Relaxed crystal structures

NiMnSc2O6 (P21/c), relaxed in r2SCAN:
{"group": "P2_1/c", "cell": {"a": 4.972, "b": 5.341, "c": 8.806, "beta": 123.45}, "sites": [["Ni", "2a", 0, 0, 0], ["Mn", "2d", 0.5, 0, 0.5], ["Sc", "4e", 0.2174, 0.0766, 0.7459], ["O", "4e", 0.1303, 0.1819, 0.4362], ["O", "4e", 0.2498, 0.7025, 0.4241], ["O", "4e", 0.3997, 0.0591, 0.2607]]}

SmScO3 (Pnma), relaxed in PBE0:
{"group": "Pnma", "cell": {"a": 5.762, "b": 7.963, "c": 5.509}, "sites": [["Sm", "4c", 0.0592, 0.25, 0.4825], ["Sc", "4a", 0, 0, 0], ["O", "4c", 0.4532, 0.25, 0.6167], ["O", "8d", 0.1976, 0.5614, 0.6959]]}
